Relaxed structures: amorphous Hf0.5Sc0.5O1.27N0.32 on 4H-SiC

The learned potential PET-MAD made the insulator by melting and quenching. DFT then relaxed each cell, the stacks only partly.

A periodic stack with two interfaces, and hydrogen caps where the channel is cut (C120H24Hf19N15O56Sc19Si120), relaxed in r2SCAN:
373
Lattice="9.2284 5.328 0 -9.2284 5.328 0 0 0 43.8586" pbc="T T T"
Si -3.055 5.324 0.038
Si 6.166 5.337 0.007
Si 3.058 5.353 0.03
Si 4.622 2.676 0.135
Si -6.133 5.346 0.052
C -3.063 1.785 0.604
C 0.015 1.79 0.596
C -4.59 4.43 0.628
C -1.517 4.447 0.608
C -7.683 4.457 0.625
C 1.529 4.465 0.604
C 4.618 4.468 0.643
C 7.719 4.462 0.555
C -3.058 7.107 0.642
C 0.012 7.134 0.59
C 3.075 7.131 0.598
C 3.076 1.8 0.668
Si -3.072 1.778 2.502
Si 0.002 1.775 2.492
Si 3.069 1.779 2.533
Si -4.609 4.432 2.516
Si -1.532 4.438 2.505
Si 1.532 4.444 2.503
Si 4.614 4.448 2.531
Si -3.067 7.1 2.525
Si 0.005 7.11 2.488
Si 3.072 7.112 2.5
Si -1.527 9.773 2.485
Si 1.534 9.768 2.505
C -1.538 0.888 3.142
C 1.538 0.888 3.142
C -6.152 3.552 3.142
C -3.076 3.552 3.142
C 0 3.552 3.142
C 3.076 3.552 3.142
C 6.152 3.552 3.142
C -4.614 6.216 3.142
C -1.538 6.216 3.142
C 1.538 6.216 3.142
C 4.614 6.216 3.142
C 0 8.88 3.142
Si -1.538 0.888 5.036
Si 1.538 0.888 5.036
Si -6.152 3.552 5.036
Si -3.076 3.552 5.036
Si 0 3.552 5.036
Si 3.076 3.552 5.036
Si 6.152 3.552 5.036
Si -4.614 6.216 5.036
Si -1.538 6.216 5.036
Si 1.538 6.216 5.036
Si 4.614 6.216 5.036
Si 0 8.88 5.036
C -3.076 1.776 5.666
C 0 1.776 5.666
C 3.076 1.776 5.666
C -7.69 4.44 5.666
C -4.614 4.44 5.666
C -1.538 4.44 5.666
C 1.538 4.44 5.666
C 4.614 4.44 5.666
C 7.69 4.44 5.666
C -3.076 7.104 5.666
C 0 7.104 5.666
C 3.076 7.104 5.666
Si -3.076 1.776 7.554
Si 0 1.776 7.554
Si 3.076 1.776 7.554
Si -7.69 4.44 7.554
Si -4.614 4.44 7.554
Si -1.538 4.44 7.554
Si 1.538 4.44 7.554
Si 4.614 4.44 7.554
Si 7.69 4.44 7.554
Si -3.076 7.104 7.554
Si 0 7.104 7.554
Si 3.076 7.104 7.554
C 0 0 8.178
C -4.614 2.664 8.178
C -1.538 2.664 8.178
C 1.538 2.664 8.178
C 4.614 2.664 8.178
C -6.152 5.328 8.178
C -3.076 5.328 8.178
C 0 5.328 8.178
C 3.076 5.328 8.178
C 6.152 5.328 8.178
C -1.538 7.992 8.178
C 1.538 7.992 8.178
Si 0 0 10.071
Si -4.614 2.664 10.071
Si -1.538 2.664 10.071
Si 1.538 2.664 10.071
Si 4.614 2.664 10.071
Si -6.152 5.328 10.071
Si -3.076 5.328 10.071
Si 0 5.328 10.071
Si 3.076 5.328 10.071
Si 6.152 5.328 10.071
Si -1.538 7.992 10.071
Si 1.538 7.992 10.071
C -3.076 1.776 10.702
C 0 1.776 10.702
C 3.076 1.776 10.702
C -7.69 4.44 10.702
C -4.614 4.44 10.702
C -1.538 4.44 10.702
C 1.538 4.44 10.702
C 4.614 4.44 10.702
C 7.69 4.44 10.702
C -3.076 7.104 10.702
C 0 7.104 10.702
C 3.076 7.104 10.702
H -3.076 1.776 11.772
H 0 1.776 11.772
H 3.076 1.776 11.772
H -7.69 4.44 11.772
H -4.614 4.44 11.772
H -1.538 4.44 11.772
H 1.538 4.44 11.772
H 4.614 4.44 11.772
H 7.69 4.44 11.772
H -3.076 7.104 11.772
H 0 7.104 11.772
H 3.076 7.104 11.772
H -3.076 1.776 15.632
H 0 1.776 15.632
H 3.076 1.776 15.632
H -7.69 4.44 15.632
H -4.614 4.44 15.632
H -1.538 4.44 15.632
H 1.538 4.44 15.632
H 4.614 4.44 15.632
H 7.69 4.44 15.632
H -3.076 7.104 15.632
H 0 7.104 15.632
H 3.076 7.104 15.632
C -3.076 1.776 16.702
C 0 1.776 16.702
C 3.076 1.776 16.702
C -7.69 4.44 16.702
C -4.614 4.44 16.702
C -1.538 4.44 16.702
C 1.538 4.44 16.702
C 4.614 4.44 16.702
C 7.69 4.44 16.702
C -3.076 7.104 16.702
C 0 7.104 16.702
C 3.076 7.104 16.702
Si 0 0 17.333
Si -4.614 2.664 17.333
Si -1.538 2.664 17.333
Si 1.538 2.664 17.333
Si 4.614 2.664 17.333
Si -6.152 5.328 17.333
Si -3.076 5.328 17.333
Si 0 5.328 17.333
Si 3.076 5.328 17.333
Si 6.152 5.328 17.333
Si -1.538 7.992 17.333
Si 1.538 7.992 17.333
C 0 0 19.227
C -4.614 2.664 19.227
C -1.538 2.664 19.227
C 1.538 2.664 19.227
C 4.614 2.664 19.227
C -6.152 5.328 19.227
C -3.076 5.328 19.227
C 0 5.328 19.227
C 3.076 5.328 19.227
C 6.152 5.328 19.227
C -1.538 7.992 19.227
C 1.538 7.992 19.227
Si -3.076 1.776 19.85
Si 0 1.776 19.85
Si 3.076 1.776 19.85
Si -7.69 4.44 19.85
Si -4.614 4.44 19.85
Si -1.538 4.44 19.85
Si 1.538 4.44 19.85
Si 4.614 4.44 19.85
Si 7.69 4.44 19.85
Si -3.076 7.104 19.85
Si 0 7.104 19.85
Si 3.076 7.104 19.85
C -3.076 1.776 21.738
C 0 1.776 21.738
C 3.076 1.776 21.738
C -7.69 4.44 21.738
C -4.614 4.44 21.738
C -1.538 4.44 21.738
C 1.538 4.44 21.738
C 4.614 4.44 21.738
C 7.69 4.44 21.738
C -3.076 7.104 21.738
C 0 7.104 21.738
C 3.076 7.104 21.738
Si -1.538 0.888 22.369
Si 1.538 0.888 22.369
Si -6.152 3.552 22.369
Si -3.076 3.552 22.369
Si 0 3.552 22.369
Si 3.076 3.552 22.369
Si 6.152 3.552 22.369
Si -4.614 6.216 22.369
Si -1.538 6.216 22.369
Si 1.538 6.216 22.369
Si 4.614 6.216 22.369
Si 0 8.88 22.369
C -1.538 0.888 24.262
C 1.538 0.888 24.262
C -6.152 3.552 24.262
C -3.076 3.552 24.262
C 0 3.552 24.262
C 3.076 3.552 24.262
C 6.152 3.552 24.262
C -4.614 6.216 24.262
C -1.538 6.216 24.262
C 1.538 6.216 24.262
C 4.614 6.216 24.262
C 0 8.88 24.262
Si -0.001 1.772 24.9
Si -4.607 4.433 24.875
Si -1.538 4.436 24.897
Si 1.54 4.433 24.897
Si 4.614 4.441 24.909
Si 7.683 4.441 24.907
Si -6.151 7.103 24.887
Si -3.078 7.097 24.895
Si -0.006 7.098 24.893
Si 3.072 7.098 24.894
Si 6.15 7.101 24.903
Si 1.532 9.765 24.88
C -0.011 1.754 26.793
C -4.604 4.408 26.759
C -1.54 4.423 26.8
C 1.537 4.413 26.785
C 4.606 4.435 26.81
C 7.667 4.43 26.824
C -6.148 7.078 26.765
C -3.089 7.075 26.794
C -0.028 7.081 26.788
C 3.053 7.085 26.792
C 6.139 7.104 26.8
C 1.524 9.749 26.774
Si -6.138 5.292 27.313
Si -1.542 2.65 27.423
Si -3.084 5.296 27.408
Si 0.01 5.295 27.402
Si 3.057 5.304 27.409
Si -4.63 7.972 27.419
Si -1.57 7.967 27.406
Si 1.508 7.965 27.4
Si 4.588 7.968 27.402
Si -0.009 10.636 27.387
Si 1.547 2.625 27.456
Si 6.122 5.351 27.497
O -6.085 5.166 28.96
O -4.547 7.996 29.045
O 1.376 7.966 29.027
N 1.603 2.539 29.14
O -1.529 2.591 29.079
O -3.101 5.199 29.083
O 0.039 5.234 29.05
O 3.01 5.329 29.079
O -1.633 7.989 29.087
O 4.49 7.985 29.058
O 0.013 10.606 29.105
N 6.127 5.445 29.243
Sc -7.457 6.134 30.093
Sc 5.943 3.548 30.183
Hf -1.504 1.004 30.284
Sc 1.624 4.183 30.313
Hf -4.702 4.438 30.348
Sc -1.434 5.293 30.414
Hf 0.031 8.448 30.398
Hf 4.003 6.402 30.563
O -1.479 9.743 31.232
O -0.101 4.22 31.49
O -0.497 6.809 31.451
O 1.336 9.375 31.489
O 0.421 1.331 31.609
N -5.694 5.798 31.627
N 4.101 8.18 31.61
O -3.101 4.703 31.728
O 5.057 5.011 31.712
N 2.376 5.867 31.822
O -2.234 1.89 32.015
O 2.426 3.139 32.08
O -3.132 7.885 32.258
Sc -0.549 2.758 32.82
Hf 2.171 1.275 32.924
Sc -4.044 6.205 32.947
Hf 6.634 4.289 32.977
Hf 0.579 5.72 32.983
Sc 2.295 8.498 32.993
Hf -3.713 3.011 33.071
Sc 3.441 4.514 33.127
O 0.723 7.485 33.934
N -0.747 4.416 34.078
O -5.499 7.071 34.144
O 3.762 7.636 34.105
O 0.622 2.013 34.319
O -7.281 4.94 34.303
O 5.217 4.531 34.352
N -4.01 4.606 34.523
O 1.936 4.741 34.456
O 7.936 4.651 34.553
O -2.956 1.95 34.743
Hf -2.056 4.819 35.535
O -1.95 6.738 35.523
Sc -5.664 5.651 35.601
Hf 0.306 0.284 35.657
Sc -0.28 7.74 35.689
Hf 1.073 3.506 35.782
Hf 6.335 5.399 35.905
Hf 4.58 7.968 35.858
O 1.798 1.528 36.532
O 4.593 6.187 36.706
N -1.2 1.082 36.89
O -5.968 3.694 36.945
N -0.543 4.077 36.928
N 0.295 9.374 36.916
O -3.204 3.6 37.078
O 0.728 6.667 37.062
O -4.976 6.201 37.341
O 2.201 3.923 37.584
N 6.354 4.289 37.629
Hf -1.607 2.747 38.144
Sc 1.549 8.204 38.16
Sc 4.383 4.801 38.259
Hf 2.844 1.862 38.442
Hf 8.139 4.817 38.384
Sc -4.692 4.337 38.541
Hf 0.474 5.196 38.502
O 1.36 0.981 39.548
O 3.943 3.197 39.541
O -1.531 1.12 39.632
O -0.203 3.486 39.575
O -1.055 5.979 39.6
O 1.598 6.461 39.579
O 3.002 8.719 39.611
O 0.163 8.945 39.609
O -3.026 3.462 39.678
O -5.393 5.785 39.688
N 4.633 5.966 39.906
Hf -7.345 4.657 40.908
Sc 3.019 7.036 40.921
Hf 6.138 7.017 40.936
Sc 0.187 1.958 41.023
Sc -1.556 4.542 41.01
Sc -0.151 7.333 40.977
Sc 4.443 4.343 41.215
Sc -4.572 6.322 41.346
N 1.561 8.131 42.027
N -1.541 2.662 42.067
O -8.976 5.448 42.111
O 1.544 2.721 42.2
O -3.05 5.326 42.216
O 6.058 5.34 42.197
N -6.058 5.379 42.225
O 3.075 5.37 42.229
O -0.122 5.462 42.164
O 4.649 7.847 42.16
O -1.559 7.973 42.173
O 4.65 2.696 42.345
Si -4.604 2.659 43.83
Si -1.518 2.671 43.798
Si 1.556 2.691 43.826
Si -9.172 5.359 43.785
Si -0.002 5.368 43.818
Si -1.536 8.004 43.8
Si 1.544 8.039 43.766

A periodic stack with two interfaces, and hydrogen caps where the channel is cut (C120H24Hf19N15O56Sc19Si120), relaxed in r2SCAN:
373
Lattice="9.2284 5.328 0 -9.2284 5.328 0 0 0 43.6595" pbc="T T T"
Si -1.581 2.638 0.047
Si 1.489 2.645 0.004
Si -6.128 5.264 0
Si -3.075 5.277 0.031
Si 4.604 7.934 0.034
Si 0.015 10.638 -0.002
Si 6.166 5.327 0.053
C -0.019 1.75 0.626
C -4.609 4.394 0.638
C -1.551 4.417 0.65
C 1.521 4.414 0.609
C 4.62 4.396 0.589
C -6.172 7.071 0.566
C -3.094 7.088 0.566
C -0.013 7.09 0.568
C 3.053 7.063 0.593
C 1.544 9.737 0.605
C -1.526 9.773 0.639
C 6.128 7.08 0.685
Si -0.003 1.772 2.516
Si -4.612 4.428 2.524
Si -1.537 4.438 2.518
Si 1.533 4.438 2.495
Si 4.613 4.428 2.5
Si 7.696 4.442 2.522
Si -6.154 7.101 2.496
Si -3.08 7.104 2.494
Si 0 7.1 2.482
Si 3.068 7.094 2.498
Si 6.147 7.102 2.541
Si 1.538 9.759 2.506
C -1.538 0.888 3.142
C 1.538 0.888 3.142
C -6.152 3.552 3.142
C -3.076 3.552 3.142
C 0 3.552 3.142
C 3.076 3.552 3.142
C 6.152 3.552 3.142
C -4.614 6.216 3.142
C -1.538 6.216 3.142
C 1.538 6.216 3.142
C 4.614 6.216 3.142
C 0 8.88 3.142
Si -1.538 0.888 5.036
Si 1.538 0.888 5.036
Si -6.152 3.552 5.036
Si -3.076 3.552 5.036
Si 0 3.552 5.036
Si 3.076 3.552 5.036
Si 6.152 3.552 5.036
Si -4.614 6.216 5.036
Si -1.538 6.216 5.036
Si 1.538 6.216 5.036
Si 4.614 6.216 5.036
Si 0 8.88 5.036
C -3.076 1.776 5.666
C 0 1.776 5.666
C 3.076 1.776 5.666
C -7.69 4.44 5.666
C -4.614 4.44 5.666
C -1.538 4.44 5.666
C 1.538 4.44 5.666
C 4.614 4.44 5.666
C 7.69 4.44 5.666
C -3.076 7.104 5.666
C 0 7.104 5.666
C 3.076 7.104 5.666
Si -3.076 1.776 7.554
Si 0 1.776 7.554
Si 3.076 1.776 7.554
Si -7.69 4.44 7.554
Si -4.614 4.44 7.554
Si -1.538 4.44 7.554
Si 1.538 4.44 7.554
Si 4.614 4.44 7.554
Si 7.69 4.44 7.554
Si -3.076 7.104 7.554
Si 0 7.104 7.554
Si 3.076 7.104 7.554
C 0 0 8.178
C -4.614 2.664 8.178
C -1.538 2.664 8.178
C 1.538 2.664 8.178
C 4.614 2.664 8.178
C -6.152 5.328 8.178
C -3.076 5.328 8.178
C 0 5.328 8.178
C 3.076 5.328 8.178
C 6.152 5.328 8.178
C -1.538 7.992 8.178
C 1.538 7.992 8.178
Si 0 0 10.071
Si -4.614 2.664 10.071
Si -1.538 2.664 10.071
Si 1.538 2.664 10.071
Si 4.614 2.664 10.071
Si -6.152 5.328 10.071
Si -3.076 5.328 10.071
Si 0 5.328 10.071
Si 3.076 5.328 10.071
Si 6.152 5.328 10.071
Si -1.538 7.992 10.071
Si 1.538 7.992 10.071
C -3.076 1.776 10.702
C 0 1.776 10.702
C 3.076 1.776 10.702
C -7.69 4.44 10.702
C -4.614 4.44 10.702
C -1.538 4.44 10.702
C 1.538 4.44 10.702
C 4.614 4.44 10.702
C 7.69 4.44 10.702
C -3.076 7.104 10.702
C 0 7.104 10.702
C 3.076 7.104 10.702
H -3.076 1.776 11.772
H 0 1.776 11.772
H 3.076 1.776 11.772
H -7.69 4.44 11.772
H -4.614 4.44 11.772
H -1.538 4.44 11.772
H 1.538 4.44 11.772
H 4.614 4.44 11.772
H 7.69 4.44 11.772
H -3.076 7.104 11.772
H 0 7.104 11.772
H 3.076 7.104 11.772
H -3.076 1.776 15.632
H 0 1.776 15.632
H 3.076 1.776 15.632
H -7.69 4.44 15.632
H -4.614 4.44 15.632
H -1.538 4.44 15.632
H 1.538 4.44 15.632
H 4.614 4.44 15.632
H 7.69 4.44 15.632
H -3.076 7.104 15.632
H 0 7.104 15.632
H 3.076 7.104 15.632
C -3.076 1.776 16.702
C 0 1.776 16.702
C 3.076 1.776 16.702
C -7.69 4.44 16.702
C -4.614 4.44 16.702
C -1.538 4.44 16.702
C 1.538 4.44 16.702
C 4.614 4.44 16.702
C 7.69 4.44 16.702
C -3.076 7.104 16.702
C 0 7.104 16.702
C 3.076 7.104 16.702
Si 0 0 17.333
Si -4.614 2.664 17.333
Si -1.538 2.664 17.333
Si 1.538 2.664 17.333
Si 4.614 2.664 17.333
Si -6.152 5.328 17.333
Si -3.076 5.328 17.333
Si 0 5.328 17.333
Si 3.076 5.328 17.333
Si 6.152 5.328 17.333
Si -1.538 7.992 17.333
Si 1.538 7.992 17.333
C 0 0 19.227
C -4.614 2.664 19.227
C -1.538 2.664 19.227
C 1.538 2.664 19.227
C 4.614 2.664 19.227
C -6.152 5.328 19.227
C -3.076 5.328 19.227
C 0 5.328 19.227
C 3.076 5.328 19.227
C 6.152 5.328 19.227
C -1.538 7.992 19.227
C 1.538 7.992 19.227
Si -3.076 1.776 19.85
Si 0 1.776 19.85
Si 3.076 1.776 19.85
Si -7.69 4.44 19.85
Si -4.614 4.44 19.85
Si -1.538 4.44 19.85
Si 1.538 4.44 19.85
Si 4.614 4.44 19.85
Si 7.69 4.44 19.85
Si -3.076 7.104 19.85
Si 0 7.104 19.85
Si 3.076 7.104 19.85
C -3.076 1.776 21.738
C 0 1.776 21.738
C 3.076 1.776 21.738
C -7.69 4.44 21.738
C -4.614 4.44 21.738
C -1.538 4.44 21.738
C 1.538 4.44 21.738
C 4.614 4.44 21.738
C 7.69 4.44 21.738
C -3.076 7.104 21.738
C 0 7.104 21.738
C 3.076 7.104 21.738
Si -1.538 0.888 22.369
Si 1.538 0.888 22.369
Si -6.152 3.552 22.369
Si -3.076 3.552 22.369
Si 0 3.552 22.369
Si 3.076 3.552 22.369
Si 6.152 3.552 22.369
Si -4.614 6.216 22.369
Si -1.538 6.216 22.369
Si 1.538 6.216 22.369
Si 4.614 6.216 22.369
Si 0 8.88 22.369
C -1.538 0.888 24.262
C 1.538 0.888 24.262
C -6.152 3.552 24.262
C -3.076 3.552 24.262
C 0 3.552 24.262
C 3.076 3.552 24.262
C 6.152 3.552 24.262
C -4.614 6.216 24.262
C -1.538 6.216 24.262
C 1.538 6.216 24.262
C 4.614 6.216 24.262
C 0 8.88 24.262
Si 0.003 1.778 24.886
Si -7.69 4.443 24.924
Si -4.611 4.434 24.906
Si -1.541 4.445 24.882
Si 1.535 4.444 24.871
Si 4.616 4.448 24.897
Si 7.693 4.444 24.931
Si -6.142 7.1 24.882
Si -3.068 7.109 24.889
Si 0 7.113 24.905
Si 3.069 7.11 24.896
Si 6.154 7.102 24.903
C 1.527 4.459 26.745
C -3.065 1.782 26.818
C 0.018 1.814 26.767
C -4.59 4.426 26.821
C -7.677 4.464 26.84
C -1.549 4.466 26.76
C 4.611 4.482 26.798
C -6.109 7.113 26.756
C -3.053 7.134 26.763
C 0.006 7.132 26.792
C 3.057 7.125 26.793
C 7.702 4.472 26.868
Si 1.59 2.688 27.305
Si -1.523 2.708 27.393
Si 4.657 2.7 27.389
Si 3.034 5.344 27.371
Si -3.061 5.377 27.381
Si -0.018 5.351 27.378
Si 4.607 7.957 27.413
Si 0.037 0.073 27.491
Si -6.112 5.345 27.461
Si 6.144 5.348 27.464
Si -1.527 7.996 27.485
Si 1.522 8.012 27.478
O 1.721 2.68 28.956
O -1.434 2.755 29.026
O 4.721 2.755 29.01
O -0.071 5.375 28.99
O 2.926 5.403 29.019
O -3.088 5.469 29.039
O 4.582 7.795 29.1
O 1.486 8.013 29.148
N 0.074 0.226 29.228
N -5.978 5.353 29.178
O 6.079 5.364 29.184
N -1.57 8.01 29.214
Sc -4.397 4.209 30.14
Sc -5.883 7.211 30.076
Hf 0.125 2.356 30.174
Hf -1.448 9.771 30.167
Sc -7.532 4.428 30.319
Hf 4.285 5.984 30.357
Sc 0.955 6.192 30.419
Hf -2.417 6.649 30.639
O 0.711 4.132 31.215
O -2.798 4.569 31.401
O 2.677 6.628 31.438
N 1.832 1.571 31.595
O -5.792 4.299 31.647
O -4.336 6.85 31.602
O -1.047 1.677 31.739
O -0.665 6.744 31.681
O -2.498 8.784 31.666
N 0.127 9.616 31.725
O 3.884 4.337 31.761
O 5.238 7.037 31.857
Sc -2.518 2.887 32.431
Hf 1.922 3.557 32.632
Hf 0.374 0.709 32.938
Hf -5.402 5.681 32.997
Hf 5.273 3.402 33.111
Hf -0.73 8.287 33.105
Sc 3.675 6.37 33.267
O 3.575 2.44 33.85
O 2.166 5.154 33.942
N 0.66 2.552 34.031
N -2.482 7.761 34.142
O 8.296 4.963 34.193
O 5.264 5.114 34.204
O -7.128 5.449 34.202
N -3.992 5.017 34.312
O -2.466 2.378 34.443
O 0.69 7.772 34.468
O 3.553 7.878 34.549
O -0.862 5.133 34.615
Sc 2.163 2.168 35.318
Sc 0.897 5.918 35.326
Hf -2.52 6.123 35.263
Sc -0.767 3.27 35.443
Sc 1.969 9.097 35.392
Hf -4.011 3.322 35.484
Hf 6.878 5.541 35.514
O 1.166 3.892 36.462
O -1.019 1.531 36.659
O -5.568 3.96 36.833
N -2.434 4.071 36.784
N 6.994 4.16 36.942
O -0.937 6.501 36.897
O 5.38 6.942 36.877
O 0.805 9.51 36.923
O 2.177 6.433 36.955
O -7.028 6.498 36.992
O -3.893 6.544 37.09
Sc -0.668 8.389 37.709
Hf 2.193 4.659 38.03
Sc 3.626 7.557 38.042
Sc 0.41 0.635 38.08
Hf -5.644 5.61 38.147
Hf -2.314 2.4 38.195
Sc 5.693 3.387 38.242
Hf -2.344 5.703 38.239
O 3.601 3.372 38.616
N -2.087 7.553 39.183
N -0.956 1.507 39.446
O -6.065 3.852 39.415
O 2.996 6.143 39.387
O 0.087 9.595 39.442
O -3.989 2.315 39.452
O -2.023 4.119 39.525
O -4.121 5.763 39.557
N -7.057 6.335 39.639
O 1.252 4.097 39.676
O 5.819 4.85 39.663
Sc 7.749 5.125 40.545
Hf 2.769 2.715 40.553
Sc -4.125 4.037 40.692
Hf -7.532 4.567 40.719
Sc -0.501 3.398 40.786
Hf 4.69 6.065 40.804
Sc 1.482 6.042 40.98
Sc -2.896 7.065 41.033
N -0.069 5.199 41.871
N 3.126 5.205 41.88
O -4.748 7.848 41.856
O 1.563 7.977 41.905
O 1.405 2.61 41.993
O -6.041 5.088 42.021
O -3.142 5.269 42.035
O 4.636 7.839 42.023
O -1.651 8.195 42.018
O 0.109 10.569 41.995
O -1.671 2.607 42.099
O 6.199 5.444 42.071
Si -0.042 5.286 43.566
Si 3.07 5.263 43.608
Si -4.651 7.958 43.585
Si -1.539 8.02 43.643
Si 1.529 7.964 43.598
